Relaxed structures from a DFT study of these cases:
- (benzene)(1,3-cyclohexadiene)ruthenium adsorbed on a full inhibitor layer of butanethiol (bound by BuSH → C4H9S* + ½ H2; 5.7 per nm²) on bare Ru(0001)
- the reaction [C4H9S]* + Ru(C6H6)(chd) → [C4H9S]Ru(C6H6)* + chd (Ru(C6H6)(chd) = (benzene)(1,3-cyclohexadiene)ruthenium) at a full inhibitor layer of butanethiol (bound by BuSH → C4H9S* + ½ H2; 5.7 per nm²) on bare Ru(0001)
- the reaction Ru(C6H6)(chd) → C12H13Ru* + H* (by C-H scission; Ru(C6H6)(chd) = (benzene)(1,3-cyclohexadiene)ruthenium) at a full inhibitor layer of butanethiol (bound by BuSH → C4H9S* + ½ H2; 5.7 per nm²) on bare Ru(0001)
- the reaction Ru(C6H6)(chd) → Ru(chd)* + C6H6* (Ru(C6H6)(chd) = (benzene)(1,3-cyclohexadiene)ruthenium) at a full inhibitor layer of butanethiol (bound by BuSH → C4H9S* + ½ H2; 5.7 per nm²) on bare Ru(0001)
- (benzene)(1,3-cyclohexadiene)ruthenium adsorbed on a full inhibitor layer of butanethiol (bound by BuSH → C4H9S* + ½ H2; 5.7 per nm²), less one molecule per cell, on bare Ru(0001)
- the reaction Ru(C6H6)(chd) → C12H13Ru* + H* (by C-H scission; Ru(C6H6)(chd) = (benzene)(1,3-cyclohexadiene)ruthenium) at a full inhibitor layer of butanethiol (bound by BuSH → C4H9S* + ½ H2; 5.7 per nm²), less one molecule per cell, on bare Ru(0001)
- the reaction Ru(C6H6)(chd) → Ru(chd)* + C6H6* (Ru(C6H6)(chd) = (benzene)(1,3-cyclohexadiene)ruthenium) at a full inhibitor layer of butanethiol (bound by BuSH → C4H9S* + ½ H2; 5.7 per nm²), less one molecule per cell, on bare Ru(0001)
- the reaction [C4H9S]* + Ru(C6H6)(chd) → [C4H9S]Ru(C6H6)* + chd (Ru(C6H6)(chd) = (benzene)(1,3-cyclohexadiene)ruthenium) at a full inhibitor layer of butanethiol (bound by BuSH → C4H9S* + ½ H2; 5.7 per nm²), less one molecule per cell, on bare Ru(0001)

They can include metastable forms and reference structures, such as a clean host or a free molecule. Learned potentials proposed many of the starting structures, and made any amorphous part.

A slab (C32H72Ru100S8), relaxed in r2SCAN+rVV10 with the first 50 atoms held:
212
Lattice="13.485 0 0 -6.7425 11.6784 0 0 0 27.5" pbc="T T F"
Ru 0 1.557 6
Ru 2.697 1.557 6
Ru 5.394 1.557 6
Ru 8.091 1.557 6
Ru 10.788 1.557 6
Ru -1.349 3.893 6
Ru 1.348 3.893 6
Ru 4.045 3.893 6
Ru 6.742 3.893 6
Ru 9.439 3.893 6
Ru -2.697 6.229 6
Ru 0 6.229 6
Ru 2.697 6.229 6
Ru 5.394 6.229 6
Ru 8.091 6.229 6
Ru -4.046 8.564 6
Ru -1.349 8.564 6
Ru 1.348 8.564 6
Ru 4.045 8.564 6
Ru 6.742 8.564 6
Ru -5.394 10.9 6
Ru -2.697 10.9 6
Ru 0 10.9 6
Ru 2.697 10.9 6
Ru 5.394 10.9 6
Ru 1.348 0.779 8.126
Ru 4.045 0.779 8.126
Ru 6.742 0.779 8.126
Ru 9.439 0.779 8.126
Ru 12.136 0.779 8.126
Ru 0 3.114 8.126
Ru 2.697 3.114 8.126
Ru 5.394 3.114 8.126
Ru 8.091 3.114 8.126
Ru 10.788 3.114 8.126
Ru -1.349 5.45 8.126
Ru 1.348 5.45 8.126
Ru 4.045 5.45 8.126
Ru 6.742 5.45 8.126
Ru 9.439 5.45 8.126
Ru -2.697 7.786 8.126
Ru 0 7.786 8.126
Ru 2.697 7.786 8.126
Ru 5.394 7.786 8.126
Ru 8.091 7.786 8.126
Ru -4.046 10.121 8.126
Ru -1.349 10.121 8.126
Ru 1.348 10.121 8.126
Ru 4.045 10.121 8.126
Ru 6.742 10.121 8.126
Ru 2.683 1.553 10.243
Ru 5.395 1.554 10.242
Ru 8.094 1.553 10.244
Ru 10.791 1.555 10.228
Ru -0.003 6.221 10.231
Ru 5.41 6.233 10.23
Ru 8.084 6.228 10.25
Ru -4.044 8.568 10.233
Ru -1.346 8.551 10.249
Ru 4.057 8.565 10.235
Ru 6.744 8.564 10.239
Ru 2.702 10.907 10.239
Ru 0.013 1.559 10.266
Ru -1.35 3.892 10.267
Ru 1.344 3.892 10.258
Ru 4.054 3.882 10.252
Ru 6.736 3.897 10.263
Ru 9.448 3.886 10.257
Ru -2.697 6.23 10.251
Ru 2.696 6.234 10.257
Ru 1.357 8.557 10.261
Ru -5.39 10.907 10.258
Ru -2.699 10.896 10.254
Ru 0.009 10.906 10.252
Ru 5.4 10.906 10.255
Ru 12.194 0.744 12.343
Ru 1.345 0.765 12.305
Ru 4.026 0.773 12.296
Ru 6.763 0.774 12.323
Ru 9.416 0.75 12.311
Ru 2.666 3.095 12.327
Ru 5.388 3.095 12.328
Ru 10.784 3.105 12.322
Ru 8.073 3.152 12.315
Ru -1.321 5.442 12.331
Ru 4.067 5.437 12.291
Ru 6.774 5.447 12.33
Ru 9.46 5.44 12.297
Ru 1.405 5.459 12.324
Ru -2.678 7.76 12.321
Ru 0.005 7.814 12.311
Ru 2.706 7.782 12.324
Ru 5.438 7.775 12.318
Ru 8.079 7.795 12.309
Ru -1.347 10.101 12.298
Ru 1.343 10.11 12.321
Ru 4.062 10.109 12.31
Ru -4.054 10.157 12.34
Ru 6.753 10.157 12.287
Ru -0.033 3.144 12.37
S 10.776 1.442 13.998
S -4.051 8.535 14.003
S 5.346 1.441 14.059
S 2.812 4.687 14.069
S 4.16 8.592 14.052
S 0.1 9.328 14.141
S 7.916 4.585 14.186
S -0.514 4.578 14.331
H -3.755 11.649 14.971
H 1.575 7.828 15.231
H 10.96 3.591 15.326
H 2.798 1.638 15.428
H 5.869 4.753 15.441
H -2.461 5.336 15.499
H 6.636 3.165 15.636
C -1.868 4.421 15.584
H 6.353 7.535 15.637
C 0.651 8.297 15.576
H 5.431 9.846 15.614
H 8.573 0.573 15.718
C 3.265 0.699 15.744
C 4.771 0.861 15.736
C 6.812 4.242 15.65
H -0.105 7.516 15.697
C 10.673 0.968 15.774
C 2.512 5.218 15.808
H 1.468 5.54 15.83
C -4.319 8.265 15.798
C 4.791 8.971 15.753
H 4.233 11.598 15.8
H 8.641 7.309 15.857
H -1.444 11.593 15.903
H 3.163 6.084 15.951
H -4.996 9.063 16.114
H 8.974 2.207 16.205
H -5.915 11.282 16.195
C 9.276 1.16 16.323
H 11.423 1.563 16.304
H -2.396 7.439 16.253
H 3.918 9.253 16.348
C 5.579 7.826 16.357
H 5.116 1.602 16.465
H 4.933 6.949 16.485
H -2.49 9.177 16.476
H 2.074 3.297 16.627
C -3.047 8.243 16.616
H 1.557 9.921 16.642
H 3.779 3.72 16.701
C 2.766 4.123 16.821
C 0.865 9.096 16.844
H 0.76 1.218 16.875
H 7.767 5.731 16.876
C 1.171 0.216 17.036
H -0.61 3.381 16.983
C -1.251 4.273 16.962
C 7.438 4.689 16.954
C 2.696 0.262 17.088
H 8.342 4.102 17.151
H -0.583 5.124 17.156
H -0.079 9.551 17.165
H -3.648 10.954 17.353
H 2.389 7.806 17.64
H 6.785 9.125 17.578
C 6.202 8.207 17.701
H 7.077 0.284 17.794
C 9.195 0.745 17.789
H 10.497 3.372 17.85
H 3.023 0.945 17.881
H 2.79 11.385 17.881
H 5.637 5.252 17.987
H 6.915 7.431 17.993
C 1.416 8.202 17.953
H -6.003 11.498 17.959
H 6.023 3.552 18.117
C -2.288 4.184 18.075
C 6.469 4.554 18.127
H -2.888 5.102 18.084
H 0.762 7.328 18.058
C -3.371 8.026 18.093
C 2.568 4.624 18.249
H -3.967 7.111 18.193
H 7.461 1.929 18.297
H 1.569 5.065 18.337
C 7.791 0.89 18.357
H 9.899 1.341 18.381
H -4.012 8.842 18.447
H 3.278 5.435 18.453
H -1.477 7.12 18.62
H 4.496 9.22 18.599
C 5.183 8.4 18.817
H -1.552 8.856 18.92
H 4.582 7.497 18.962
C -2.128 7.929 18.963
H 2.004 2.72 19.11
H 3.728 3.074 19.228
H 2.225 9.757 19.237
C 2.731 3.519 19.282
C 1.551 8.899 19.299
H 7.742 0.583 19.404
C -1.657 3.957 19.441
H -1.091 3.021 19.455
C 7.142 4.803 19.47
H 7.575 5.806 19.513
H 7.954 4.089 19.634
H -0.962 4.763 19.691
H 0.585 9.267 19.65
H 5.674 8.628 19.765
H -2.378 7.737 20.008
H 1.948 8.222 20.058
H 11.078 3.907 20.233
H 2.584 3.89 20.298
H 6.437 4.707 20.298

A slab (C44H86Ru101S8), relaxed in r2SCAN+rVV10 with the first 50 atoms held:
239
Lattice="13.485 0 0 -6.7425 11.6784 0 0 0 30" pbc="T T F"
Ru 0 1.557 6
Ru 2.697 1.557 6
Ru 5.394 1.557 6
Ru 8.091 1.557 6
Ru 10.788 1.557 6
Ru -1.349 3.893 6
Ru 1.348 3.893 6
Ru 4.045 3.893 6
Ru 6.742 3.893 6
Ru 9.439 3.893 6
Ru -2.697 6.229 6
Ru 0 6.229 6
Ru 2.697 6.229 6
Ru 5.394 6.229 6
Ru 8.091 6.229 6
Ru -4.046 8.564 6
Ru -1.349 8.564 6
Ru 1.348 8.564 6
Ru 4.045 8.564 6
Ru 6.742 8.564 6
Ru -5.394 10.9 6
Ru -2.697 10.9 6
Ru 0 10.9 6
Ru 2.697 10.9 6
Ru 5.394 10.9 6
Ru 1.348 0.779 8.126
Ru 4.045 0.779 8.126
Ru 6.742 0.779 8.126
Ru 9.439 0.779 8.126
Ru 12.136 0.779 8.126
Ru 0 3.114 8.126
Ru 2.697 3.114 8.126
Ru 5.394 3.114 8.126
Ru 8.091 3.114 8.126
Ru 10.788 3.114 8.126
Ru -1.349 5.45 8.126
Ru 1.348 5.45 8.126
Ru 4.045 5.45 8.126
Ru 6.742 5.45 8.126
Ru 9.439 5.45 8.126
Ru -2.697 7.786 8.126
Ru 0 7.786 8.126
Ru 2.697 7.786 8.126
Ru 5.394 7.786 8.126
Ru 8.091 7.786 8.126
Ru -4.046 10.121 8.126
Ru -1.349 10.121 8.126
Ru 1.348 10.121 8.126
Ru 4.045 10.121 8.126
Ru 6.742 10.121 8.126
Ru 5.393 1.543 10.247
Ru 8.089 1.551 10.223
Ru 10.788 1.551 10.222
Ru -1.356 3.878 10.245
Ru 1.346 3.886 10.241
Ru 9.447 3.877 10.245
Ru -2.698 6.23 10.241
Ru 0.009 6.227 10.213
Ru 2.695 6.227 10.238
Ru 5.406 6.234 10.248
Ru -4.048 8.563 10.233
Ru -1.336 8.56 10.222
Ru 1.349 8.557 10.236
Ru 4.056 8.567 10.234
Ru 0.009 10.911 10.242
Ru 2.716 10.908 10.245
Ru 2.688 1.543 10.253
Ru -0.012 1.551 10.288
Ru 4.055 3.878 10.253
Ru 6.739 3.896 10.263
Ru 8.078 6.236 10.254
Ru 6.741 8.568 10.268
Ru -5.402 10.898 10.281
Ru -2.702 10.898 10.255
Ru 5.401 10.924 10.297
Ru 1.379 0.762 12.347
Ru 4.053 0.763 12.323
Ru 6.753 0.789 12.312
Ru 9.42 0.781 12.287
Ru 2.682 3.105 12.299
Ru 5.401 3.102 12.313
Ru 8.084 3.133 12.307
Ru 10.808 3.141 12.336
Ru 1.4 5.44 12.302
Ru 4.054 5.429 12.301
Ru 6.773 5.434 12.34
Ru 9.442 5.444 12.28
Ru -1.337 5.537 12.285
Ru -2.684 7.775 12.281
Ru 0.002 7.807 12.283
Ru 2.687 7.77 12.292
Ru 5.416 7.759 12.328
Ru 8.113 7.79 12.328
Ru -4.028 10.123 12.309
Ru -1.339 10.093 12.291
Ru 1.354 10.11 12.298
Ru 4.022 10.085 12.323
Ru 6.769 10.115 12.345
Ru -0.016 3.193 12.362
Ru 12.148 0.682 12.706
H -0.628 1.997 13.454
S 3.999 8.459 14.039
S 5.406 1.341 14.128
S -1.388 4.148 14.072
S 2.721 4.637 14.065
S -3.945 8.307 14.099
S 0.044 9.342 14.088
C -0.009 0.086 14.183
S 7.927 4.534 14.186
S 10.43 1.153 14.263
H 1.039 2.018 14.544
C 1.057 0.945 14.705
H 5.752 9.903 14.738
C 6.649 10.489 14.852
H 1.116 7.555 15.232
H 2.668 10.878 15.294
H -3.536 6.338 15.368
C 2.115 0.425 15.501
H 5.973 4.799 15.547
H -0.633 7.524 15.485
C 0.252 8.164 15.502
H 6.574 3.141 15.586
H 5.965 7.312 15.603
H -2.024 11.24 15.564
H -0.283 11.497 15.644
C 9.967 0.059 15.675
C 5.492 0.32 15.693
H 10.378 4.055 15.691
C 6.865 4.187 15.68
H 1.084 5.067 15.732
C -3.911 7.313 15.68
C 7.679 9.995 15.7
H 2.933 1.08 15.769
C -2.033 3.86 15.776
C 2.175 5.067 15.767
H 11.595 2.789 15.932
H 2.511 6.098 15.898
H 8.521 7.189 15.943
C 4.121 8.355 15.898
C -4.658 10.763 15.945
H 8.253 1.268 16.14
H 7.582 9.005 16.118
H 4.166 11.415 16.13
H 4.381 9.362 16.228
H 3.113 8.134 16.255
H 4.735 6.348 16.388
C 5.169 7.354 16.359
H -2.642 8.863 16.522
C 9.166 0.922 16.64
H -1.268 5.711 16.571
H -3.862 10.378 16.561
Ru 0.355 0.157 16.737
H 1.285 9.581 16.718
H 9.742 1.831 16.844
H 2.279 3.178 16.798
H 3.801 4.065 16.758
C -3.106 7.92 16.831
C 0.434 8.898 16.81
H 4.569 1.878 16.891
C 2.717 4.181 16.873
C -1.381 4.668 16.876
C 5.335 1.099 16.987
H -0.37 4.294 17.046
C 7.574 4.478 16.989
H 8.003 5.484 16.962
H -0.446 9.518 17.003
H 8.417 3.79 17.117
H -2.269 7.259 17.069
H 6.272 1.619 17.207
H 6.15 8.757 17.636
C 5.762 7.738 17.716
H 11.488 1.395 17.83
H 1.543 7.338 17.768
H 0.209 2.73 17.938
H 6.625 7.099 17.921
H 1.168 11.34 17.867
C 8.834 0.235 17.968
H 5.762 5.01 18.019
H -0.178 7.245 18.026
C 0.66 7.947 17.976
H -4.697 8.877 17.952
H -2.736 11.397 17.952
C 12.423 0.942 18.137
H 10.396 5.214 18.064
C -3.924 8.117 18.108
C 4.982 0.173 18.151
C 0.152 1.682 18.199
C 6.637 4.375 18.192
C -2.209 4.569 18.162
C 2.403 4.822 18.225
H 2.823 5.832 18.215
H 4.982 10.591 18.203
H -1.04 11.03 18.182
H 2.876 11.187 18.209
H 2.267 1.34 18.336
H 6.249 3.357 18.274
H 10.886 3.549 18.254
H 1.321 4.956 18.322
H 9.028 7.184 18.324
C 5.847 11.222 18.401
C 1.297 0.875 18.5
H 3.873 8.228 18.682
H 7.959 1.991 18.889
C 4.789 7.666 18.885
C 8.696 1.219 19.121
H 4.505 6.634 19.105
H -2.52 9.42 19.127
H 9.647 1.721 19.321
C -3.064 8.49 19.306
C 0.829 8.648 19.316
H 1.695 9.314 19.307
H 4.014 3.92 19.36
C 2.937 4.083 19.441
C -1.44 4.91 19.432
H -0.974 5.895 19.373
C 4.949 0.857 19.509
H 4.207 1.656 19.532
C 7.308 4.773 19.501
H 7.613 5.822 19.486
H -2.326 7.712 19.514
H 6.877 9.704 19.515
H -4.632 10.873 19.532
H 2.454 3.112 19.561
H -0.648 4.181 19.616
H -0.048 9.252 19.561
C 6.68 10.777 19.591
C -5.483 11.553 19.632
H 8.205 4.174 19.682
H 5.918 1.295 19.757
H 5.231 8.082 19.792
H 8.382 0.721 20.041
H 0.973 7.927 20.124
H -3.668 8.626 20.205
H 4.692 0.147 20.299
H -2.1 4.909 20.302
H 6.637 4.636 20.351
H 2.755 4.657 20.352
H 6.112 10.919 20.52
H 1.389 0.39 20.594

A slab (C44H86Ru101S8), relaxed in r2SCAN+rVV10 with the first 50 atoms held:
239
Lattice="13.485 0 0 -6.7425 11.6784 0 0 0 30" pbc="T T F"
Ru 0 1.557 6
Ru 2.697 1.557 6
Ru 5.394 1.557 6
Ru 8.091 1.557 6
Ru 10.788 1.557 6
Ru -1.349 3.893 6
Ru 1.348 3.893 6
Ru 4.045 3.893 6
Ru 6.742 3.893 6
Ru 9.439 3.893 6
Ru -2.697 6.229 6
Ru 0 6.229 6
Ru 2.697 6.229 6
Ru 5.394 6.229 6
Ru 8.091 6.229 6
Ru -4.046 8.564 6
Ru -1.349 8.564 6
Ru 1.348 8.564 6
Ru 4.045 8.564 6
Ru 6.742 8.564 6
Ru -5.394 10.9 6
Ru -2.697 10.9 6
Ru 0 10.9 6
Ru 2.697 10.9 6
Ru 5.394 10.9 6
Ru 1.348 0.779 8.126
Ru 4.045 0.779 8.126
Ru 6.742 0.779 8.126
Ru 9.439 0.779 8.126
Ru 12.136 0.779 8.126
Ru 0 3.114 8.126
Ru 2.697 3.114 8.126
Ru 5.394 3.114 8.126
Ru 8.091 3.114 8.126
Ru 10.788 3.114 8.126
Ru -1.349 5.45 8.126
Ru 1.348 5.45 8.126
Ru 4.045 5.45 8.126
Ru 6.742 5.45 8.126
Ru 9.439 5.45 8.126
Ru -2.697 7.786 8.126
Ru 0 7.786 8.126
Ru 2.697 7.786 8.126
Ru 5.394 7.786 8.126
Ru 8.091 7.786 8.126
Ru -4.046 10.121 8.126
Ru -1.349 10.121 8.126
Ru 1.348 10.121 8.126
Ru 4.045 10.121 8.126
Ru 6.742 10.121 8.126
Ru 5.391 1.548 10.249
Ru 8.09 1.551 10.212
Ru 10.793 1.554 10.216
Ru 1.357 3.882 10.234
Ru 9.447 3.886 10.248
Ru -2.701 6.232 10.23
Ru -0.003 6.218 10.22
Ru 5.402 6.242 10.242
Ru -4.045 8.566 10.235
Ru -1.337 8.555 10.225
Ru 1.355 8.554 10.241
Ru 4.057 8.568 10.235
Ru 0.011 10.906 10.24
Ru 2.716 10.899 10.24
Ru -0.006 1.543 10.277
Ru 2.686 1.552 10.262
Ru -1.359 3.877 10.267
Ru 4.045 3.888 10.256
Ru 6.734 3.899 10.255
Ru 2.696 6.229 10.253
Ru 8.08 6.238 10.252
Ru 6.741 8.571 10.272
Ru -5.393 10.9 10.283
Ru -2.702 10.899 10.258
Ru 5.402 10.929 10.299
Ru 4.064 0.76 12.326
Ru 6.77 0.781 12.296
Ru 9.409 0.764 12.264
Ru 2.7 3.143 12.322
Ru 5.398 3.103 12.311
Ru 8.076 3.137 12.295
Ru 10.771 3.109 12.312
Ru 4.045 5.427 12.309
Ru 6.782 5.446 12.328
Ru 9.457 5.432 12.287
Ru -1.356 5.469 12.303
Ru 1.357 5.472 12.275
Ru -2.674 7.762 12.28
Ru 0.008 7.81 12.289
Ru 2.694 7.757 12.316
Ru 5.42 7.764 12.336
Ru 8.112 7.789 12.329
Ru -4.02 10.122 12.318
Ru -1.34 10.1 12.29
Ru 1.353 10.103 12.305
Ru 4.03 10.095 12.327
Ru 6.771 10.127 12.341
Ru 1.38 0.783 12.35
Ru -0.016 3.226 12.352
Ru 12.177 0.714 12.682
H -0.781 2.164 13.439
S 4.026 8.493 14.044
S 5.466 1.286 14.124
S 10.469 1.358 14.14
S -3.937 8.328 14.083
S 0.072 9.295 14.093
C 0.014 0.173 14.187
S 3.59 4.202 14.249
S 7.963 4.563 14.162
S -0.336 4.654 14.199
H 1.03 2.128 14.51
C 1.073 1.058 14.681
H 5.828 9.969 14.766
C 6.709 10.583 14.872
H 11.035 4.145 15.265
H 1.293 7.654 15.318
H 2.808 11.185 15.334
H 1.654 5.095 15.433
H -3.534 6.399 15.414
C 2.158 0.569 15.464
H 6.035 4.933 15.523
H 6.576 3.262 15.611
C -1.411 4.038 15.588
H -0.444 7.541 15.608
H 6.121 7.57 15.609
C 0.4 8.231 15.571
H -1.879 11.212 15.628
C 5.617 0.32 15.707
C 10.093 0.396 15.667
H 2.971 1.242 15.703
H -1.19 2.974 15.722
C 6.907 4.299 15.676
C 2.718 5.021 15.658
H 3.126 6.032 15.702
C -3.875 7.395 15.699
C -5.72 10.119 15.703
H -0.143 11.527 15.667
C 4.2 8.466 15.907
C -4.582 10.911 15.922
H 8.563 7.312 15.997
H 11.062 0.112 16.093
H 8.38 1.604 16.125
H 7.696 9.135 16.137
H 4.388 9.502 16.197
H 3.222 8.175 16.295
H 4.97 6.517 16.392
C 5.326 7.551 16.367
H -2.596 8.976 16.466
H -3.771 10.543 16.531
C 9.296 1.262 16.622
H -1.086 5.9 16.592
Ru 0.425 0.283 16.735
H 1.371 9.758 16.71
H 4.668 1.928 16.8
H 9.874 2.168 16.833
C -1.101 4.835 16.837
C -3.025 8.026 16.805
C 0.554 9.039 16.84
H 2.447 3.295 16.912
C 2.979 4.255 16.946
H 8.051 5.616 16.93
C 5.444 1.172 16.955
H 4.046 4.018 17.019
C 7.622 4.611 16.976
H -2.165 7.384 17.01
H -0.354 9.622 17.013
H 6.37 1.721 17.147
H 8.465 3.927 17.117
H -0.083 4.603 17.16
H 6.256 8.987 17.647
C 5.895 7.959 17.726
H 10.464 5.115 17.761
H 1.333 11.598 17.786
C 8.967 0.536 17.929
H 11.565 1.504 17.863
H 0.265 2.871 17.907
H 6.774 7.342 17.935
H 1.742 7.578 17.862
H 11.14 3.523 18.008
C -2.087 4.585 17.976
H 5.822 5.185 18.005
C 0.835 8.157 18.049
H -4.609 8.936 17.966
H -2.611 11.51 17.984
H 1.493 5.268 18.142
H 3.058 6.032 18.116
H 0.03 7.421 18.149
C -3.795 8.217 18.111
C 5.089 0.326 18.175
C 12.51 1.068 18.156
C 0.23 1.826 18.184
C 6.685 4.535 18.182
C 2.566 5.057 18.175
H 3.037 11.52 18.17
H 2.35 1.518 18.294
H 6.277 3.525 18.272
H 5.089 10.715 18.261
H -0.912 11.208 18.291
H 9.211 7.266 18.371
C 5.954 11.354 18.434
C 1.39 1.039 18.476
H 3.993 8.402 18.693
H 7.971 2.206 18.881
C 4.923 7.862 18.895
C 8.755 1.481 19.101
H 4.664 6.825 19.119
H -2.43 9.618 19.051
H 9.669 2.04 19.322
C -1.541 4.999 19.335
H -1.201 6.037 19.328
C -2.914 8.665 19.269
C 0.988 8.935 19.349
H 1.817 9.644 19.288
H 4.265 1.926 19.383
C 4.994 1.119 19.47
C 2.916 4.401 19.502
C 7.364 4.937 19.485
H 7.664 5.987 19.467
H -2.127 7.936 19.47
H 7.028 9.859 19.537
H -4.499 11.055 19.503
C 1.386 0.047 19.615
H 2.402 3.444 19.62
H 3.991 4.217 19.576
H -0.686 4.376 19.614
H 0.083 9.503 19.582
C 6.818 10.93 19.609
H 5.954 1.565 19.735
H 8.264 4.342 19.662
H 5.357 8.292 19.8
H 8.468 0.941 20.006
H -2.295 4.902 20.119
H 1.185 8.265 20.189
H -3.496 8.788 20.185
H 4.683 0.481 20.3
H 6.699 4.8 20.34
H 2.629 5.038 20.342
H 6.267 11.072 20.548
H 1.531 0.57 20.57
